Relaxed structures from a DFT study of SiCl2 adsorbed on Co/Si-terminated CoSi2(110)

They can include metastable forms and reference structures, such as a clean host or a free molecule. Learned potentials proposed many of the starting structures, and made any amorphous part.

A slab (Cl2Co30Si61), relaxed in rev-vdW-DF2 with the first 54 atoms held:
93
Lattice="11.3475 0 0 -3.7825 10.6985 0 0 0 25" pbc="T T F"
Co 0 0 6
Si 6.935 0.446 6
Si 9.456 1.337 6
Co 5.043 1.783 6
Si 0.63 2.229 6
Si 3.152 3.12 6
Co -1.261 3.566 6
Si 5.674 4.012 6
Si 8.195 4.904 6
Co 3.783 5.349 6
Si -0.63 5.795 6
Si 1.891 6.687 6
Co -2.522 7.132 6
Si 4.413 7.578 6
Si 6.935 8.47 6
Co 2.522 8.915 6
Si -1.891 9.361 6
Si 0.63 10.253 6
Si 1.261 0.446 7.891
Co 8.195 0.892 7.891
Si 3.783 1.337 7.891
Si 6.304 2.229 7.891
Co 1.891 2.675 7.891
Si 8.826 3.12 7.891
Si 0 4.012 7.891
Co 6.935 4.458 7.891
Si 2.522 4.904 7.891
Si 5.043 5.795 7.891
Co 0.63 6.241 7.891
Si 7.565 6.687 7.891
Si -1.261 7.578 7.891
Co 5.674 8.024 7.891
Si 1.261 8.47 7.891
Si 3.782 9.361 7.891
Co -0.63 9.807 7.891
Si 6.304 10.253 7.891
Co 0 0 9.783
Si 6.935 0.446 9.783
Si 9.456 1.337 9.783
Co 5.043 1.783 9.783
Si 0.63 2.229 9.783
Si 3.152 3.12 9.783
Co -1.261 3.566 9.783
Si 5.674 4.012 9.783
Si 8.195 4.904 9.783
Co 3.783 5.349 9.783
Si -0.63 5.795 9.783
Si 1.891 6.687 9.783
Co -2.522 7.132 9.783
Si 4.413 7.578 9.783
Si 6.935 8.47 9.783
Co 2.522 8.915 9.783
Si -1.891 9.361 9.783
Si 0.63 10.253 9.783
Co 1.9 2.672 11.633
Co 0.618 6.239 11.618
Co 5.689 8.028 11.648
Co -0.635 9.803 11.626
Si 1.259 0.447 11.702
Co 8.199 0.897 11.713
Si 3.784 1.333 11.689
Si 6.281 2.244 11.706
Si 8.84 3.14 11.702
Si 0.005 4.006 11.691
Co 6.925 4.448 11.666
Si 2.524 4.902 11.683
Si 5.032 5.804 11.675
Si 7.585 6.681 11.699
Si -1.274 7.576 11.7
Si 1.261 8.464 11.683
Si 3.784 9.333 11.67
Si 6.329 10.248 11.7
Si 6.848 0.362 13.45
Si 9.569 1.368 13.468
Si 8.199 4.904 13.538
Co 3.769 5.352 13.532
Si -0.584 5.822 13.55
Si 1.861 6.648 13.533
Si 4.407 7.573 13.524
Si 6.943 8.468 13.53
Co 2.514 8.879 13.547
Co 5.058 1.714 13.61
Si 0.7 2.256 13.575
Si 3.166 3.1 13.558
Co -1.225 3.589 13.568
Si 5.724 4.133 13.627
Co -2.508 7.131 13.579
Si -1.842 9.363 13.553
Si 0.588 10.215 13.564
Co -3.748 10.697 13.579
Si 5.82 2.581 15.479
Cl 7.636 2.149 16.417
Cl 4.641 3.288 17.03

A slab (Cl2Co30Si61), relaxed in rev-vdW-DF2 with the first 54 atoms held:
93
Lattice="11.3475 0 0 -3.7825 10.6985 0 0 0 25" pbc="T T F"
Co 0 0 6
Si 6.935 0.446 6
Si 9.456 1.337 6
Co 5.043 1.783 6
Si 0.63 2.229 6
Si 3.152 3.12 6
Co -1.261 3.566 6
Si 5.674 4.012 6
Si 8.195 4.904 6
Co 3.783 5.349 6
Si -0.63 5.795 6
Si 1.891 6.687 6
Co -2.522 7.132 6
Si 4.413 7.578 6
Si 6.935 8.47 6
Co 2.522 8.915 6
Si -1.891 9.361 6
Si 0.63 10.253 6
Si 1.261 0.446 7.891
Co 8.195 0.892 7.891
Si 3.783 1.337 7.891
Si 6.304 2.229 7.891
Co 1.891 2.675 7.891
Si 8.826 3.12 7.891
Si 0 4.012 7.891
Co 6.935 4.458 7.891
Si 2.522 4.904 7.891
Si 5.043 5.795 7.891
Co 0.63 6.241 7.891
Si 7.565 6.687 7.891
Si -1.261 7.578 7.891
Co 5.674 8.024 7.891
Si 1.261 8.47 7.891
Si 3.782 9.361 7.891
Co -0.63 9.807 7.891
Si 6.304 10.253 7.891
Co 0 0 9.783
Si 6.935 0.446 9.783
Si 9.456 1.337 9.783
Co 5.043 1.783 9.783
Si 0.63 2.229 9.783
Si 3.152 3.12 9.783
Co -1.261 3.566 9.783
Si 5.674 4.012 9.783
Si 8.195 4.904 9.783
Co 3.783 5.349 9.783
Si -0.63 5.795 9.783
Si 1.891 6.687 9.783
Co -2.522 7.132 9.783
Si 4.413 7.578 9.783
Si 6.935 8.47 9.783
Co 2.522 8.915 9.783
Si -1.891 9.361 9.783
Si 0.63 10.253 9.783
Co 8.205 0.894 11.63
Co 6.925 4.451 11.634
Co 5.664 8.027 11.637
Si 1.266 0.456 11.686
Si 3.803 1.327 11.693
Si 6.308 2.213 11.666
Co 1.922 2.692 11.677
Si 8.848 3.11 11.67
Si 0.002 4.015 11.684
Si 2.536 4.924 11.684
Si 5.07 5.808 11.652
Co 0.622 6.253 11.71
Si 7.573 6.688 11.71
Si 1.281 8.482 11.697
Si 3.774 9.38 11.666
Co -0.648 9.784 11.672
Si 6.319 10.277 11.671
Si -1.311 7.559 11.754
Si 9.447 1.332 13.515
Si 0.628 2.239 13.513
Si 3.267 3.191 13.496
Si 8.209 4.8 13.46
Co 3.893 5.398 13.536
Si -0.67 5.79 13.547
Si 2.023 6.715 13.499
Si 6.891 8.564 13.456
Si 0.691 10.271 13.495
Co 0.02 0.023 13.563
Si 6.983 0.469 13.558
Co 5.087 1.789 13.553
Co -1.241 3.561 13.564
Co 2.568 8.946 13.559
Si -1.906 9.347 13.556
Si 5.831 3.975 13.689
Co 8.739 7.099 13.675
Si 4.518 7.719 13.69
Si 5.492 5.96 15.149
Cl 7.519 6.673 15.822
Cl 4.665 5.673 17.024

A slab (Cl2Co30Si61), relaxed in rev-vdW-DF2 with the first 54 atoms held:
93
Lattice="11.3475 0 0 -3.7825 10.6985 0 0 0 25" pbc="T T F"
Co 0 0 6
Si 6.935 0.446 6
Si 9.456 1.337 6
Co 5.043 1.783 6
Si 0.63 2.229 6
Si 3.152 3.12 6
Co -1.261 3.566 6
Si 5.674 4.012 6
Si 8.195 4.904 6
Co 3.783 5.349 6
Si -0.63 5.795 6
Si 1.891 6.687 6
Co -2.522 7.132 6
Si 4.413 7.578 6
Si 6.935 8.47 6
Co 2.522 8.915 6
Si -1.891 9.361 6
Si 0.63 10.253 6
Si 1.261 0.446 7.891
Co 8.195 0.892 7.891
Si 3.783 1.337 7.891
Si 6.304 2.229 7.891
Co 1.891 2.675 7.891
Si 8.826 3.12 7.891
Si 0 4.012 7.891
Co 6.935 4.458 7.891
Si 2.522 4.904 7.891
Si 5.043 5.795 7.891
Co 0.63 6.241 7.891
Si 7.565 6.687 7.891
Si -1.261 7.578 7.891
Co 5.674 8.024 7.891
Si 1.261 8.47 7.891
Si 3.782 9.361 7.891
Co -0.63 9.807 7.891
Si 6.304 10.253 7.891
Co 0 0 9.783
Si 6.935 0.446 9.783
Si 9.456 1.337 9.783
Co 5.043 1.783 9.783
Si 0.63 2.229 9.783
Si 3.152 3.12 9.783
Co -1.261 3.566 9.783
Si 5.674 4.012 9.783
Si 8.195 4.904 9.783
Co 3.783 5.349 9.783
Si -0.63 5.795 9.783
Si 1.891 6.687 9.783
Co -2.522 7.132 9.783
Si 4.413 7.578 9.783
Si 6.935 8.47 9.783
Co 2.522 8.915 9.783
Si -1.891 9.361 9.783
Si 0.63 10.253 9.783
Co 1.906 2.675 11.632
Co 0.593 6.239 11.607
Co 5.677 8.026 11.594
Co -0.604 9.805 11.602
Si 1.283 0.436 11.688
Co 8.197 0.871 11.705
Si 3.778 1.331 11.667
Si 6.305 2.241 11.7
Si 8.817 3.122 11.7
Si 0.013 4.01 11.666
Co 6.928 4.471 11.716
Si 2.492 4.921 11.686
Si 5.018 5.812 11.718
Si 7.566 6.703 11.712
Si -1.27 7.597 11.691
Si 1.27 8.448 11.693
Si 3.777 9.325 11.692
Si 6.339 10.236 11.696
Si 6.823 0.343 13.474
Si 9.606 1.332 13.468
Co 4.987 1.736 13.507
Co -1.182 3.555 13.506
Si 5.487 4.012 13.533
Si 8.329 4.998 13.542
Co -2.531 7.304 13.55
Si 0.692 2.189 13.566
Si 3.104 3.18 13.585
Co 3.641 5.498 13.559
Si -0.652 5.857 13.601
Si 1.644 6.63 13.626
Si 4.539 7.636 13.576
Si 6.818 8.449 13.572
Co 2.543 8.776 13.572
Si -1.688 9.446 13.608
Si 0.642 10.18 13.585
Co -3.696 10.611 13.574
Si 6.907 4.494 15.37
Cl 7.456 2.855 16.525
Cl 6.384 5.977 16.717

A slab (Cl2Co30Si61), relaxed in rev-vdW-DF2 with the first 54 atoms held:
93
Lattice="11.3475 0 0 -3.7825 10.6985 0 0 0 25" pbc="T T F"
Co 0 0 6
Si 6.935 0.446 6
Si 9.456 1.337 6
Co 5.043 1.783 6
Si 0.63 2.229 6
Si 3.152 3.12 6
Co -1.261 3.566 6
Si 5.674 4.012 6
Si 8.195 4.904 6
Co 3.783 5.349 6
Si -0.63 5.795 6
Si 1.891 6.687 6
Co -2.522 7.132 6
Si 4.413 7.578 6
Si 6.935 8.47 6
Co 2.522 8.915 6
Si -1.891 9.361 6
Si 0.63 10.253 6
Si 1.261 0.446 7.891
Co 8.195 0.892 7.891
Si 3.783 1.337 7.891
Si 6.304 2.229 7.891
Co 1.891 2.675 7.891
Si 8.826 3.12 7.891
Si 0 4.012 7.891
Co 6.935 4.458 7.891
Si 2.522 4.904 7.891
Si 5.043 5.795 7.891
Co 0.63 6.241 7.891
Si 7.565 6.687 7.891
Si -1.261 7.578 7.891
Co 5.674 8.024 7.891
Si 1.261 8.47 7.891
Si 3.782 9.361 7.891
Co -0.63 9.807 7.891
Si 6.304 10.253 7.891
Co 0 0 9.783
Si 6.935 0.446 9.783
Si 9.456 1.337 9.783
Co 5.043 1.783 9.783
Si 0.63 2.229 9.783
Si 3.152 3.12 9.783
Co -1.261 3.566 9.783
Si 5.674 4.012 9.783
Si 8.195 4.904 9.783
Co 3.783 5.349 9.783
Si -0.63 5.795 9.783
Si 1.891 6.687 9.783
Co -2.522 7.132 9.783
Si 4.413 7.578 9.783
Si 6.935 8.47 9.783
Co 2.522 8.915 9.783
Si -1.891 9.361 9.783
Si 0.63 10.253 9.783
Co 8.211 0.902 11.646
Co 6.914 4.462 11.61
Co 0.649 6.239 11.619
Co 5.683 8.005 11.626
Si 1.246 0.461 11.693
Si 3.779 1.339 11.676
Si 6.293 2.23 11.685
Co 1.884 2.693 11.657
Si 8.822 3.15 11.703
Si -0.024 4.027 11.713
Si 2.544 4.919 11.718
Si 5.02 5.787 11.721
Si 7.581 6.674 11.714
Si -1.261 7.543 11.702
Si 1.281 8.466 11.687
Si 3.792 9.359 11.679
Co -0.648 9.796 11.685
Si 6.312 10.236 11.693
Si 6.936 0.449 13.517
Si 9.465 1.382 13.529
Co 5.036 1.792 13.549
Si 3.155 3.11 13.528
Si -1.975 9.296 13.495
Si 0.698 10.268 13.483
Si 0.598 2.243 13.552
Co 10.057 3.638 13.583
Si 5.721 4.017 13.569
Si 8.061 4.84 13.601
Si -0.516 5.851 13.594
Si 1.852 6.692 13.564
Co 8.841 7.053 13.581
Si 4.47 7.608 13.559
Si 6.906 8.432 13.588
Co 2.553 8.907 13.551
Co 7.551 10.696 13.552
Co 3.783 5.356 13.664
Si 3.79 5.364 15.786
Cl 4.36 3.855 17.085
Cl 3.231 6.881 17.081

A slab (Cl2Co30Si61), relaxed in rev-vdW-DF2 with the first 54 atoms held:
93
Lattice="11.3475 0 0 -3.7825 10.6985 0 0 0 25" pbc="T T F"
Co 0 0 6
Si 6.935 0.446 6
Si 9.456 1.337 6
Co 5.043 1.783 6
Si 0.63 2.229 6
Si 3.152 3.12 6
Co -1.261 3.566 6
Si 5.674 4.012 6
Si 8.195 4.904 6
Co 3.783 5.349 6
Si -0.63 5.795 6
Si 1.891 6.687 6
Co -2.522 7.132 6
Si 4.413 7.578 6
Si 6.935 8.47 6
Co 2.522 8.915 6
Si -1.891 9.361 6
Si 0.63 10.253 6
Si 1.261 0.446 7.891
Co 8.195 0.892 7.891
Si 3.783 1.337 7.891
Si 6.304 2.229 7.891
Co 1.891 2.675 7.891
Si 8.826 3.12 7.891
Si 0 4.012 7.891
Co 6.935 4.458 7.891
Si 2.522 4.904 7.891
Si 5.043 5.795 7.891
Co 0.63 6.241 7.891
Si 7.565 6.687 7.891
Si -1.261 7.578 7.891
Co 5.674 8.024 7.891
Si 1.261 8.47 7.891
Si 3.782 9.361 7.891
Co -0.63 9.807 7.891
Si 6.304 10.253 7.891
Co 0 0 9.783
Si 6.935 0.446 9.783
Si 9.456 1.337 9.783
Co 5.043 1.783 9.783
Si 0.63 2.229 9.783
Si 3.152 3.12 9.783
Co -1.261 3.566 9.783
Si 5.674 4.012 9.783
Si 8.195 4.904 9.783
Co 3.783 5.349 9.783
Si -0.63 5.795 9.783
Si 1.891 6.687 9.783
Co -2.522 7.132 9.783
Si 4.413 7.578 9.783
Si 6.935 8.47 9.783
Co 2.522 8.915 9.783
Si -1.891 9.361 9.783
Si 0.63 10.253 9.783
Co 1.893 2.683 11.649
Co 0.632 6.242 11.621
Si 1.255 0.448 11.688
Co 8.206 0.893 11.651
Si 3.798 1.349 11.685
Si 6.308 2.219 11.667
Si 8.828 3.133 11.684
Si -0.016 4.021 11.7
Co 6.905 4.465 11.659
Si 2.533 4.918 11.711
Si 4.983 5.782 11.742
Si 7.586 6.69 11.69
Si -1.262 7.571 11.693
Co 5.667 8.005 11.658
Si 1.285 8.467 11.692
Si 3.782 9.368 11.669
Co -0.625 9.81 11.665
Si 6.317 10.248 11.682
Si 6.941 0.446 13.547
Si 9.467 1.351 13.518
Si 0.618 2.232 13.522
Si 3.165 3.098 13.515
Si 8.191 4.91 13.496
Si 1.826 6.705 13.545
Si 6.949 8.458 13.501
Si -1.898 9.358 13.523
Si 0.714 10.277 13.482
Co 5.071 1.814 13.559
Co -1.268 3.589 13.571
Si 5.777 4.023 13.633
Si -0.575 5.825 13.575
Co -2.495 7.13 13.573
Si 4.519 7.653 13.637
Co 2.572 8.9 13.564
Co -3.78 10.694 13.567
Co 3.684 5.336 13.654
Si 5.598 5.988 15.104
Cl 3.783 5.367 16.133
Cl 6.826 6.408 16.747
